Relaxed structures from a DFT study of these cases:
- a 2-atom Cu cluster on Ge(100)-(2×1), with one H on each dimer atom
- a single Cu adatom on Ge(100)-(2×1), with one H on each dimer atom
- a 3-atom Cu cluster on Ge(100)-(2×1), with one H on each dimer atom
- a 4-atom Cu cluster on Ge(100)-(2×1), with one H on each dimer atom
- a 5-atom Cu cluster on Ge(100)-(2×1), with one H on each dimer atom
- a 6-atom Cu cluster on Ge(100)-(2×1), with one H on each dimer atom

They can include metastable forms and reference structures, such as a clean host or a free molecule. Learned potentials proposed many of the starting structures, and made any amorphous part.

A slab (Cu5Ge56H24, net moment 0.8 μB), relaxed in r2SCAN+rVV10 with the first 32 atoms held:
85
Lattice="11.3135 0 0 0 11.3135 0 0 0 29.2" pbc="T T F"
H 3.676 0.85 2.007
H 9.33 0.848 2
H 4.807 1.982 2.007
H 10.466 1.984 2
H 0.845 3.676 2
H 6.504 3.679 2.007
H 1.981 4.812 2
H 7.635 4.81 2.007
H 3.673 6.505 2
H 9.332 6.507 2.007
H 4.81 7.641 2
H 10.464 7.638 2.007
H 0.847 9.335 2.007
H 6.502 9.333 2
H 1.979 10.467 2.007
H 7.638 10.469 2
Ge 2.827 0.002 2.937
Ge 8.484 0.002 2.937
Ge -0.001 2.83 2.937
Ge 5.656 2.83 2.937
Ge 2.827 5.659 2.937
Ge 8.484 5.659 2.937
Ge -0.001 8.487 2.937
Ge 5.656 8.487 2.937
Ge 1.413 1.416 4.352
Ge 7.07 1.416 4.352
Ge 4.241 4.244 4.352
Ge 9.898 4.244 4.352
Ge 1.413 7.073 4.352
Ge 7.07 7.073 4.352
Ge 4.241 9.901 4.352
Ge 9.898 9.901 4.352
Ge 11.309 0.002 5.753
Ge 2.8 2.845 5.756
Ge 8.496 2.817 5.757
Ge 0.011 5.64 5.755
Ge 5.633 5.684 5.76
Ge 2.852 8.465 5.777
Ge 8.469 8.515 5.763
Ge 5.672 11.303 5.77
Ge 4.21 1.401 7.105
Ge 7.058 4.247 7.095
Ge 9.894 7.072 7.098
Ge 1.417 9.895 7.128
Ge 9.912 1.405 7.191
Ge 1.391 4.23 7.224
Ge 4.253 7.075 7.266
Ge 7.091 9.921 7.251
Ge 5.606 2.85 8.448
Ge 8.466 5.67 8.467
Ge 0.025 8.438 8.495
Ge 2.814 11.309 8.529
Ge 8.538 0.028 8.715
Ge 11.303 2.783 8.677
Ge 2.809 5.628 8.679
Ge 5.705 8.506 8.712
Ge 6.983 1.517 10.016
Ge 4.263 4.163 10.002
Ge 9.791 4.251 9.977
Ge 7.155 7.01 10.035
Ge 1.365 7.081 10.039
Ge 4.202 9.949 10.031
Ge 1.441 1.332 10.1
Ge 9.998 9.653 10.145
Cu 9.202 0.302 11.156
Ge 5.063 0.567 11.279
Ge 3.312 2.336 11.337
Ge 7.8 3.495 11.254
Ge 6.043 5.236 11.263
Ge 10.803 6.085 11.285
Ge 2.44 8.868 11.315
Ge 9.015 7.817 11.42
Ge 0.648 10.57 11.356
Cu 0.031 1.422 12.175
Cu 10.836 3.751 12.233
Cu 7.233 0.649 12.399
Cu 9.161 2.077 12.701
H 11.218 5.384 12.713
H 5.69 5.597 12.715
H 5.652 0.202 12.797
H 2.994 2.718 12.793
H 2.818 8.498 12.759
H 8.111 3.324 12.905
H 8.649 8.188 12.864
H 0.411 11.127 12.865

A slab (Cu5Ge56H24, net moment 0.7 μB), relaxed in r2SCAN+rVV10 with the first 32 atoms held:
85
Lattice="11.3135 0 0 0 11.3135 0 0 0 29.2" pbc="T T F"
H 3.676 0.85 2.007
H 9.33 0.848 2
H 4.807 1.982 2.007
H 10.466 1.984 2
H 0.845 3.676 2
H 6.504 3.679 2.007
H 1.981 4.812 2
H 7.635 4.81 2.007
H 3.673 6.505 2
H 9.332 6.507 2.007
H 4.81 7.641 2
H 10.464 7.638 2.007
H 0.847 9.335 2.007
H 6.502 9.333 2
H 1.979 10.467 2.007
H 7.638 10.469 2
Ge 2.827 0.002 2.937
Ge 8.484 0.002 2.937
Ge -0.001 2.83 2.937
Ge 5.656 2.83 2.937
Ge 2.827 5.659 2.937
Ge 8.484 5.659 2.937
Ge -0.001 8.487 2.937
Ge 5.656 8.487 2.937
Ge 1.413 1.416 4.352
Ge 7.07 1.416 4.352
Ge 4.241 4.244 4.352
Ge 9.898 4.244 4.352
Ge 1.413 7.073 4.352
Ge 7.07 7.073 4.352
Ge 4.241 9.901 4.352
Ge 9.898 9.901 4.352
Ge 11.293 0.026 5.767
Ge 2.821 2.845 5.758
Ge 8.505 2.808 5.779
Ge 0.015 5.644 5.759
Ge 5.646 5.665 5.757
Ge 2.837 8.476 5.759
Ge 8.457 8.503 5.754
Ge 5.668 11.306 5.764
Ge 4.251 1.433 7.124
Ge 7.069 4.243 7.125
Ge 9.88 7.067 7.097
Ge 1.424 9.92 7.111
Ge 1.416 4.236 7.219
Ge 4.243 7.067 7.204
Ge 7.052 9.887 7.222
Ge 9.908 1.414 7.266
Ge 11.264 8.528 8.447
Ge 2.84 0.018 8.5
Ge 5.663 2.84 8.533
Ge 8.508 5.634 8.506
Ge 0.052 2.839 8.71
Ge 2.848 5.642 8.666
Ge 5.631 8.46 8.677
Ge 8.476 11.274 8.685
Ge 7.036 1.445 10.01
Ge 9.915 4.328 10.024
Ge 7.152 7.032 10.036
Ge 9.945 9.835 10.045
Ge 4.158 9.915 10.034
Ge 1.527 1.375 10.052
Ge 1.225 7.208 10.055
Ge 4.371 4.15 10.248
Cu 2.936 5.944 11.049
Ge 5.172 0.503 11.294
Ge 8.195 3.175 11.294
Ge 6.498 4.946 11.309
Ge 2.164 9.115 11.286
Ge 0.436 10.902 11.302
Ge 3.389 2.228 11.425
Ge 10.749 6.202 11.367
Ge 9.012 7.972 11.354
Cu 6.148 7.335 12.24
Cu 5.342 9.554 12.228
Cu 3.782 7.734 12.485
Cu 4.575 5.499 12.596
H 8.56 2.811 12.741
H 5.608 11.167 12.749
H 0.063 11.266 12.749
H 11.169 5.813 12.793
H 8.59 8.351 12.792
H 3.014 2.537 12.885
H 2.525 8.764 12.861
H 6.188 5.492 12.976

A slab (Cu5Ge56H24, net moment 0.7 μB), relaxed in r2SCAN+rVV10 with the first 32 atoms held:
85
Lattice="11.3135 0 0 0 11.3135 0 0 0 29.2" pbc="T T F"
H 3.676 0.85 2.007
H 9.33 0.848 2
H 4.807 1.982 2.007
H 10.466 1.984 2
H 0.845 3.676 2
H 6.504 3.679 2.007
H 1.981 4.812 2
H 7.635 4.81 2.007
H 3.673 6.505 2
H 9.332 6.507 2.007
H 4.81 7.641 2
H 10.464 7.638 2.007
H 0.847 9.335 2.007
H 6.502 9.333 2
H 1.979 10.467 2.007
H 7.638 10.469 2
Ge 2.827 0.002 2.937
Ge 8.484 0.002 2.937
Ge -0.001 2.83 2.937
Ge 5.656 2.83 2.937
Ge 2.827 5.659 2.937
Ge 8.484 5.659 2.937
Ge -0.001 8.487 2.937
Ge 5.656 8.487 2.937
Ge 1.413 1.416 4.352
Ge 7.07 1.416 4.352
Ge 4.241 4.244 4.352
Ge 9.898 4.244 4.352
Ge 1.413 7.073 4.352
Ge 7.07 7.073 4.352
Ge 4.241 9.901 4.352
Ge 9.898 9.901 4.352
Ge 2.823 2.826 5.749
Ge 0.004 5.651 5.748
Ge 11.303 0.026 5.763
Ge 8.501 2.821 5.766
Ge 5.642 5.669 5.755
Ge 2.834 8.48 5.757
Ge 8.46 8.51 5.77
Ge 5.677 11.292 5.779
Ge 4.231 1.4 7.132
Ge 7.067 4.247 7.117
Ge 9.882 7.063 7.109
Ge 1.422 9.918 7.12
Ge 9.926 1.443 7.239
Ge 1.398 4.219 7.168
Ge 4.263 7.101 7.205
Ge 7.08 9.905 7.276
Ge 5.671 2.801 8.494
Ge 8.484 5.649 8.501
Ge 11.268 8.525 8.463
Ge 2.837 11.299 8.544
Ge 2.822 5.64 8.562
Ge 8.53 0.044 8.698
Ge 0.054 2.861 8.73
Ge 5.641 8.462 8.711
Ge 7.066 1.498 10.035
Ge 7.103 6.981 10.02
Ge 9.987 9.895 10.044
Ge 4.397 4.111 10.149
Ge 9.84 4.36 10.126
Ge 1.259 7.224 10.074
Ge 4.189 9.92 10.066
Ge 1.555 1.298 10.2
Cu 2.452 5.323 10.825
Cu 0.79 3.477 11.052
Ge 5.349 0.349 11.327
Ge 10.547 6.406 11.299
Ge 8.81 8.163 11.285
Ge 3.579 2.091 11.391
Ge 8.002 3.345 11.357
Ge 6.254 5.11 11.37
Ge 2.311 8.991 11.383
Ge 0.529 10.764 11.421
Cu 0.866 5.315 12.625
Cu 2.755 3.954 12.676
H 8.408 8.568 12.713
H 5.792 11.241 12.739
H 8.396 2.92 12.782
H 5.836 5.522 12.796
H 2.76 8.281 12.771
H 0.086 11.15 12.842
Cu 2.976 6.466 12.852
H 3.435 2.518 13.032
H 10.884 6.202 12.965

A slab (Cu5Ge56H24), relaxed in r2SCAN+rVV10 with the first 32 atoms held:
85
Lattice="11.3135 0 0 0 11.3135 0 0 0 29.2" pbc="T T F"
H 3.676 0.85 2.007
H 9.33 0.848 2
H 4.807 1.982 2.007
H 10.466 1.984 2
H 0.845 3.676 2
H 6.504 3.679 2.007
H 1.981 4.812 2
H 7.635 4.81 2.007
H 3.673 6.505 2
H 9.332 6.507 2.007
H 4.81 7.641 2
H 10.464 7.638 2.007
H 0.847 9.335 2.007
H 6.502 9.333 2
H 1.979 10.467 2.007
H 7.638 10.469 2
Ge 2.827 0.002 2.937
Ge 8.484 0.002 2.937
Ge -0.001 2.83 2.937
Ge 5.656 2.83 2.937
Ge 2.827 5.659 2.937
Ge 8.484 5.659 2.937
Ge -0.001 8.487 2.937
Ge 5.656 8.487 2.937
Ge 1.413 1.416 4.352
Ge 7.07 1.416 4.352
Ge 4.241 4.244 4.352
Ge 9.898 4.244 4.352
Ge 1.413 7.073 4.352
Ge 7.07 7.073 4.352
Ge 4.241 9.901 4.352
Ge 9.898 9.901 4.352
Ge 11.293 0.018 5.756
Ge 8.504 2.817 5.754
Ge 2.799 2.858 5.752
Ge 5.639 5.677 5.755
Ge 11.311 5.66 5.755
Ge 2.841 8.467 5.754
Ge 8.461 8.51 5.775
Ge 5.673 11.298 5.756
Ge 4.236 1.421 7.086
Ge 7.083 4.256 7.101
Ge 9.892 7.078 7.142
Ge 1.401 9.887 7.101
Ge 9.905 1.426 7.228
Ge 1.393 4.265 7.212
Ge 4.232 7.066 7.228
Ge 7.061 9.91 7.257
Ge 5.67 2.827 8.442
Ge 2.83 11.301 8.442
Ge 8.48 5.651 8.523
Ge 0.005 8.491 8.523
Ge 8.479 0.04 8.685
Ge 11.304 2.864 8.668
Ge 2.794 5.668 8.668
Ge 5.617 8.492 8.685
Ge 1.478 1.371 9.961
Ge 6.998 1.5 10.008
Ge 4.285 4.179 9.961
Ge 7.086 7.025 10.013
Ge 9.945 9.884 10.013
Ge 4.157 9.973 10.008
Ge 9.806 4.249 10.103
Ge 1.408 7.165 10.103
Ge 5.189 0.468 11.236
Ge 3.434 2.222 11.202
Ge 10.616 6.355 11.197
Ge 7.88 3.356 11.336
Ge 6.124 5.165 11.29
Ge 8.86 8.111 11.293
Ge 2.301 9.09 11.336
Ge 0.492 10.846 11.29
Cu 0.401 1.864 12.217
Cu 11.068 4.127 12.205
Cu 3.793 5.255 12.217
Cu 1.53 5.903 12.205
Cu 2.032 3.624 12.61
H 5.53 0.128 12.695
H 0.069 0.256 12.717
H 5.402 5.588 12.717
H 8.511 8.459 12.749
H 3.181 2.476 12.835
H 8.231 2.983 12.79
H 11.104 5.867 12.77
H 2.674 8.739 12.79

A slab (Cu5Ge56H24, net moment 0.8 μB), relaxed in r2SCAN+rVV10 with the first 32 atoms held:
85
Lattice="11.3135 0 0 0 11.3135 0 0 0 29.2" pbc="T T F"
H 3.676 0.85 2.007
H 9.33 0.848 2
H 4.807 1.982 2.007
H 10.466 1.984 2
H 0.845 3.676 2
H 6.504 3.679 2.007
H 1.981 4.812 2
H 7.635 4.81 2.007
H 3.673 6.505 2
H 9.332 6.507 2.007
H 4.81 7.641 2
H 10.464 7.638 2.007
H 0.847 9.335 2.007
H 6.502 9.333 2
H 1.979 10.467 2.007
H 7.638 10.469 2
Ge 2.827 0.002 2.937
Ge 8.484 0.002 2.937
Ge -0.001 2.83 2.937
Ge 5.656 2.83 2.937
Ge 2.827 5.659 2.937
Ge 8.484 5.659 2.937
Ge -0.001 8.487 2.937
Ge 5.656 8.487 2.937
Ge 1.413 1.416 4.352
Ge 7.07 1.416 4.352
Ge 4.241 4.244 4.352
Ge 9.898 4.244 4.352
Ge 1.413 7.073 4.352
Ge 7.07 7.073 4.352
Ge 4.241 9.901 4.352
Ge 9.898 9.901 4.352
Ge 2.815 2.841 5.743
Ge 11.31 5.654 5.746
Ge 11.299 0.02 5.764
Ge 8.508 2.82 5.762
Ge 5.647 5.666 5.755
Ge 2.836 8.474 5.754
Ge 8.459 8.51 5.775
Ge 5.678 11.291 5.764
Ge 4.231 1.405 7.1
Ge 7.086 4.253 7.119
Ge 9.881 7.062 7.128
Ge 1.411 9.897 7.117
Ge 9.92 1.443 7.244
Ge 1.386 4.23 7.17
Ge 4.263 7.091 7.208
Ge 7.068 9.909 7.274
Ge 2.812 0.015 8.491
Ge 5.694 2.784 8.455
Ge 2.803 5.652 8.548
Ge 8.467 5.671 8.542
Ge 11.283 8.495 8.49
Ge 8.518 0.043 8.686
Ge 0.021 2.887 8.725
Ge 5.624 8.476 8.706
Ge 7.06 1.5 10.035
Ge 4.146 9.944 10.007
Ge 9.977 9.899 10.018
Ge 1.534 1.364 10.129
Ge 4.396 4.087 10.067
Ge 7.085 7.03 10.063
Ge 9.766 4.397 10.21
Ge 1.264 7.227 10.16
Cu 2.482 5.277 10.796
Cu 0.62 3.61 11.023
Ge 5.334 0.321 11.282
Ge 3.59 2.061 11.298
Ge 8.816 8.2 11.326
Ge 0.507 10.84 11.343
Ge 7.921 3.361 11.413
Ge 6.148 5.159 11.388
Ge 10.544 6.43 11.4
Ge 2.276 9.094 11.352
Cu 2.443 3.691 12.595
Cu 1.129 5.605 12.647
H 8.367 8.668 12.721
H 5.753 11.202 12.696
H 8.31 2.908 12.831
H 5.403 5.621 12.777
Cu 3.648 5.773 12.811
H 2.688 8.677 12.778
H 0.072 11.231 12.766
H 3.361 2.419 12.952
H 10.99 6.246 13.028

A slab (Cu5Ge56H24), relaxed in r2SCAN+rVV10 with the first 32 atoms held:
85
Lattice="11.3135 0 0 0 11.3135 0 0 0 29.2" pbc="T T F"
H 3.676 0.85 2.007
H 9.33 0.848 2
H 4.807 1.982 2.007
H 10.466 1.984 2
H 0.845 3.676 2
H 6.504 3.679 2.007
H 1.981 4.812 2
H 7.635 4.81 2.007
H 3.673 6.505 2
H 9.332 6.507 2.007
H 4.81 7.641 2
H 10.464 7.638 2.007
H 0.847 9.335 2.007
H 6.502 9.333 2
H 1.979 10.467 2.007
H 7.638 10.469 2
Ge 2.827 0.002 2.937
Ge 8.484 0.002 2.937
Ge -0.001 2.83 2.937
Ge 5.656 2.83 2.937
Ge 2.827 5.659 2.937
Ge 8.484 5.659 2.937
Ge -0.001 8.487 2.937
Ge 5.656 8.487 2.937
Ge 1.413 1.416 4.352
Ge 7.07 1.416 4.352
Ge 4.241 4.244 4.352
Ge 9.898 4.244 4.352
Ge 1.413 7.073 4.352
Ge 7.07 7.073 4.352
Ge 4.241 9.901 4.352
Ge 9.898 9.901 4.352
Ge 2.818 2.828 5.745
Ge 0.004 5.649 5.737
Ge 11.301 0.027 5.754
Ge 8.5 2.824 5.76
Ge 5.658 5.665 5.766
Ge 2.838 8.477 5.756
Ge 8.445 8.513 5.768
Ge 5.675 11.291 5.769
Ge 4.232 1.396 7.127
Ge 9.881 7.065 7.098
Ge 1.427 9.926 7.116
Ge 9.899 1.426 7.223
Ge 1.377 4.208 7.162
Ge 7.103 4.257 7.153
Ge 4.272 7.101 7.211
Ge 7.052 9.902 7.282
Ge 11.228 8.564 8.427
Ge 5.676 2.801 8.477
Ge 2.794 5.654 8.498
Ge 8.55 5.651 8.565
Ge 2.857 11.285 8.554
Ge 8.482 0.053 8.675
Ge 0.001 2.845 8.69
Ge 5.631 8.47 8.744
Ge 7.022 1.486 10.039
Ge 7.167 7.043 10.043
Ge 1.242 7.241 9.977
Ge 9.935 9.92 10.009
Ge 1.534 1.335 10.129
Ge 4.354 4.119 10.093
Ge 4.192 9.922 10.142
Ge 9.873 4.378 10.26
Cu 2.386 5.285 10.729
Cu 0.684 3.51 10.949
Ge 6.249 5.138 11.3
Ge 8.873 8.194 11.344
Ge 0.465 10.834 11.34
Ge 5.294 0.399 11.375
Ge 3.488 2.175 11.401
Ge 7.983 3.318 11.372
Ge 10.678 6.46 11.419
Ge 2.202 9.016 11.36
Cu 4.078 5.649 12.466
Cu 2.251 4.064 12.671
Cu 1.845 6.535 12.655
H 8.346 8.712 12.695
H 5.826 11.255 12.747
H 8.277 2.897 12.824
H 5.701 5.573 12.814
H 2.331 8.223 12.803
H 0.018 11.229 12.759
H 0.096 6.371 12.891
H 3.111 2.64 12.955

A slab (Cu5Ge56H24), relaxed in r2SCAN+rVV10 with the first 32 atoms held:
85
Lattice="11.3135 0 0 0 11.3135 0 0 0 29.2" pbc="T T F"
H 3.676 0.85 2.007
H 9.33 0.848 2
H 4.807 1.982 2.007
H 10.466 1.984 2
H 0.845 3.676 2
H 6.504 3.679 2.007
H 1.981 4.812 2
H 7.635 4.81 2.007
H 3.673 6.505 2
H 9.332 6.507 2.007
H 4.81 7.641 2
H 10.464 7.638 2.007
H 0.847 9.335 2.007
H 6.502 9.333 2
H 1.979 10.467 2.007
H 7.638 10.469 2
Ge 2.827 0.002 2.937
Ge 8.484 0.002 2.937
Ge -0.001 2.83 2.937
Ge 5.656 2.83 2.937
Ge 2.827 5.659 2.937
Ge 8.484 5.659 2.937
Ge -0.001 8.487 2.937
Ge 5.656 8.487 2.937
Ge 1.413 1.416 4.352
Ge 7.07 1.416 4.352
Ge 4.241 4.244 4.352
Ge 9.898 4.244 4.352
Ge 1.413 7.073 4.352
Ge 7.07 7.073 4.352
Ge 4.241 9.901 4.352
Ge 9.898 9.901 4.352
Ge 11.293 0.011 5.753
Ge 2.819 2.844 5.756
Ge 8.493 2.811 5.753
Ge 0.013 5.65 5.756
Ge 5.623 5.684 5.755
Ge 2.853 8.455 5.756
Ge 8.464 8.517 5.766
Ge 5.686 11.295 5.766
Ge 4.26 1.424 7.106
Ge 7.047 4.242 7.085
Ge 9.906 7.09 7.106
Ge 1.41 9.878 7.085
Ge 9.875 1.392 7.219
Ge 1.435 4.267 7.217
Ge 4.237 7.067 7.265
Ge 7.082 9.913 7.274
Ge 8.434 5.693 8.427
Ge 2.862 11.265 8.426
Ge 5.661 2.842 8.499
Ge 0.011 8.492 8.499
Ge 11.305 2.823 8.605
Ge 2.824 5.655 8.738
Ge 5.656 8.487 8.711
Ge 8.498 0.016 8.759
Ge 1.45 1.292 9.919
Ge 9.774 4.281 9.92
Ge 7.134 6.992 10.025
Ge 4.16 9.965 10.024
Ge 7.041 1.555 10.064
Ge 4.347 4.205 10.062
Ge 1.373 7.178 10.062
Ge 10.037 9.872 10.064
Cu 10.356 1.874 11.017
Ge 3.367 2.259 11.191
Ge 10.741 6.198 11.191
Ge 5.157 0.514 11.259
Ge 6.221 5.139 11.334
Ge 8.997 7.988 11.259
Ge 2.307 9.052 11.333
Ge 8.041 3.351 11.489
Ge 0.52 10.873 11.488
Cu 1.125 2.182 12.328
Cu 10.666 3.957 12.328
H 5.447 0.17 12.729
H 2.794 2.489 12.709
H 5.803 5.59 12.746
H 10.972 5.625 12.709
H 8.653 8.279 12.729
H 2.759 8.634 12.746
Cu 10.688 0.576 13.187
Cu 9.059 2.207 13.188
H 0.476 3.306 13.285
H 9.584 1.101 14.261

A slab (Cu5Ge56H24), relaxed in PBEsol with the first 32 atoms held:
85
Lattice="11.3135 0 0 0 11.3135 0 0 0 29.2" pbc="T T F"
H 3.676 0.85 2.007
H 9.33 0.848 2
H 4.807 1.982 2.007
H 10.466 1.984 2
H 0.845 3.676 2
H 6.504 3.679 2.007
H 1.981 4.812 2
H 7.635 4.81 2.007
H 3.673 6.505 2
H 9.332 6.507 2.007
H 4.81 7.641 2
H 10.464 7.638 2.007
H 0.847 9.335 2.007
H 6.502 9.333 2
H 1.979 10.467 2.007
H 7.638 10.469 2
Ge 2.827 0.002 2.937
Ge 8.484 0.002 2.937
Ge -0.001 2.83 2.937
Ge 5.656 2.83 2.937
Ge 2.827 5.659 2.937
Ge 8.484 5.659 2.937
Ge -0.001 8.487 2.937
Ge 5.656 8.487 2.937
Ge 1.413 1.416 4.352
Ge 7.07 1.416 4.352
Ge 4.241 4.244 4.352
Ge 9.898 4.244 4.352
Ge 1.413 7.073 4.352
Ge 7.07 7.073 4.352
Ge 4.241 9.901 4.352
Ge 9.898 9.901 4.352
Ge 11.292 0.019 5.76
Ge 8.502 2.818 5.76
Ge 2.799 2.858 5.76
Ge 5.638 5.679 5.76
Ge 11.307 5.663 5.761
Ge 2.839 8.469 5.76
Ge 8.458 8.513 5.783
Ge 5.673 11.298 5.763
Ge 4.237 1.421 7.103
Ge 7.083 4.26 7.116
Ge 1.398 9.888 7.116
Ge 9.902 1.425 7.236
Ge 1.39 4.267 7.22
Ge 4.232 7.069 7.236
Ge 9.889 7.082 7.161
Ge 7.058 9.913 7.274
Ge 5.674 2.827 8.468
Ge 2.831 11.297 8.469
Ge 8.474 5.657 8.552
Ge 0.001 8.497 8.552
Ge 8.475 0.047 8.704
Ge 11.299 2.864 8.677
Ge 2.793 5.671 8.677
Ge 5.611 8.495 8.704
Ge 1.468 1.373 9.978
Ge 7.003 1.508 10.048
Ge 4.285 4.19 9.977
Ge 7.077 7.032 10.045
Ge 9.94 9.894 10.045
Ge 4.15 9.968 10.048
Ge 9.801 4.243 10.124
Ge 1.415 7.171 10.123
Ge 3.426 2.232 11.218
Ge 10.609 6.363 11.209
Ge 5.181 0.477 11.267
Ge 6.114 5.173 11.331
Ge 8.852 8.12 11.323
Ge 0.485 10.857 11.332
Ge 7.878 3.369 11.384
Ge 2.288 9.093 11.385
Cu 0.412 1.876 12.221
Cu 11.064 4.142 12.216
Cu 3.782 5.246 12.221
Cu 1.516 5.908 12.216
Cu 2.029 3.629 12.612
H 5.508 0.149 12.746
H 0.066 0.309 12.768
H 8.244 2.999 12.85
H 5.349 5.591 12.767
H 11.123 5.848 12.806
H 8.513 8.458 12.797
H 3.168 2.489 12.877
H 2.658 8.727 12.85

A slab (Cu5Ge56H24), relaxed in rev-vdW-DF2 with the first 32 atoms held:
85
Lattice="11.3135 0 0 0 11.3135 0 0 0 29.2" pbc="T T F"
H 3.676 0.85 2.007
H 9.33 0.848 2
H 4.807 1.982 2.007
H 10.466 1.984 2
H 0.845 3.676 2
H 6.504 3.679 2.007
H 1.981 4.812 2
H 7.635 4.81 2.007
H 3.673 6.505 2
H 9.332 6.507 2.007
H 4.81 7.641 2
H 10.464 7.638 2.007
H 0.847 9.335 2.007
H 6.502 9.333 2
H 1.979 10.467 2.007
H 7.638 10.469 2
Ge 2.827 0.002 2.937
Ge 8.484 0.002 2.937
Ge -0.001 2.83 2.937
Ge 5.656 2.83 2.937
Ge 2.827 5.659 2.937
Ge 8.484 5.659 2.937
Ge -0.001 8.487 2.937
Ge 5.656 8.487 2.937
Ge 1.413 1.416 4.352
Ge 7.07 1.416 4.352
Ge 4.241 4.244 4.352
Ge 9.898 4.244 4.352
Ge 1.413 7.073 4.352
Ge 7.07 7.073 4.352
Ge 4.241 9.901 4.352
Ge 9.898 9.901 4.352
Ge 11.295 0.019 5.791
Ge 8.503 2.82 5.79
Ge 2.805 2.852 5.792
Ge 0.001 5.657 5.794
Ge 5.638 5.675 5.791
Ge 2.837 8.467 5.79
Ge 8.463 8.508 5.809
Ge 5.671 11.3 5.793
Ge 4.238 1.419 7.174
Ge 7.082 4.256 7.178
Ge 9.893 7.078 7.216
Ge 1.401 9.889 7.178
Ge 9.913 1.434 7.292
Ge 1.399 4.259 7.286
Ge 4.224 7.058 7.292
Ge 7.062 9.909 7.318
Ge 5.669 2.834 8.571
Ge 8.476 5.656 8.638
Ge 0.001 8.495 8.638
Ge 2.824 11.301 8.571
Ge 8.483 0.048 8.765
Ge 11.311 2.863 8.779
Ge 2.795 5.661 8.779
Ge 5.609 8.488 8.765
Ge 1.466 1.37 10.134
Ge 7.021 1.496 10.148
Ge 4.287 4.191 10.133
Ge 7.066 7.037 10.147
Ge 4.162 9.95 10.149
Ge 9.933 9.905 10.147
Ge 9.817 4.256 10.244
Ge 1.401 7.154 10.244
Ge 5.219 0.439 11.408
Ge 3.445 2.212 11.383
Ge 10.592 6.379 11.369
Ge 7.911 3.34 11.53
Ge 6.139 5.172 11.48
Ge 8.813 8.157 11.455
Ge 2.317 9.06 11.53
Ge 0.485 10.832 11.48
Cu 11.047 4.13 12.431
Cu 1.528 5.924 12.43
Cu 0.367 1.852 12.476
Cu 3.806 5.289 12.476
Cu 2.036 3.621 12.844
H 5.57 0.088 12.884
H 0.051 0.234 12.939
H 5.423 5.606 12.938
H 8.457 8.514 12.929
H 3.196 2.461 13.043
H 8.276 2.947 12.998
H 11.085 5.885 12.969
H 2.71 8.695 12.998

A slab (Cu5Ge56H24), relaxed in PBEsol with the first 32 atoms held:
85
Lattice="11.3135 0 0 0 11.3135 0 0 0 29.2" pbc="T T F"
H 3.676 0.85 2.007
H 9.33 0.848 2
H 4.807 1.982 2.007
H 10.466 1.984 2
H 0.845 3.676 2
H 6.504 3.679 2.007
H 1.981 4.812 2
H 7.635 4.81 2.007
H 3.673 6.505 2
H 9.332 6.507 2.007
H 4.81 7.641 2
H 10.464 7.638 2.007
H 0.847 9.335 2.007
H 6.502 9.333 2
H 1.979 10.467 2.007
H 7.638 10.469 2
Ge 2.827 0.002 2.937
Ge 8.484 0.002 2.937
Ge -0.001 2.83 2.937
Ge 5.656 2.83 2.937
Ge 2.827 5.659 2.937
Ge 8.484 5.659 2.937
Ge -0.001 8.487 2.937
Ge 5.656 8.487 2.937
Ge 1.413 1.416 4.352
Ge 7.07 1.416 4.352
Ge 4.241 4.244 4.352
Ge 9.898 4.244 4.352
Ge 1.413 7.073 4.352
Ge 7.07 7.073 4.352
Ge 4.241 9.901 4.352
Ge 9.898 9.901 4.352
Ge 2.816 2.839 5.75
Ge 11.299 0.022 5.77
Ge 8.51 2.817 5.768
Ge 5.648 5.665 5.759
Ge 11.309 5.654 5.75
Ge 2.837 8.475 5.76
Ge 8.457 8.513 5.781
Ge 5.678 11.29 5.773
Ge 4.228 1.402 7.119
Ge 7.087 4.252 7.133
Ge 9.878 7.061 7.139
Ge 1.413 9.902 7.132
Ge 1.381 4.225 7.18
Ge 4.273 7.099 7.217
Ge 9.92 1.439 7.26
Ge 7.072 9.913 7.289
Ge 2.805 0.022 8.527
Ge 5.702 2.776 8.477
Ge 2.809 5.651 8.543
Ge 11.28 8.499 8.503
Ge 8.467 5.669 8.567
Ge 8.522 0.041 8.713
Ge 0.017 2.885 8.747
Ge 5.634 8.48 8.727
Ge 4.15 9.943 10.036
Ge 7.067 1.5 10.072
Ge 4.401 4.094 10.084
Ge 7.09 7.033 10.095
Ge 9.987 9.897 10.051
Ge 1.525 1.374 10.178
Ge 9.763 4.38 10.233
Ge 1.282 7.22 10.152
Cu 2.484 5.267 10.791
Cu 0.628 3.618 11.035
Ge 5.345 0.313 11.319
Ge 3.603 2.057 11.318
Ge 6.138 5.174 11.429
Ge 10.564 6.418 11.4
Ge 8.832 8.191 11.357
Ge 2.29 9.069 11.378
Ge 0.522 10.822 11.384
Ge 7.909 3.37 11.45
Cu 2.464 3.695 12.598
Cu 1.147 5.62 12.646
H 5.381 5.64 12.843
Cu 3.671 5.775 12.785
H 2.703 8.61 12.807
H 8.404 8.64 12.778
H 0.082 11.199 12.822
H 5.749 11.212 12.755
H 8.304 2.915 12.879
H 3.367 2.428 12.993
H 11.024 6.253 13.055
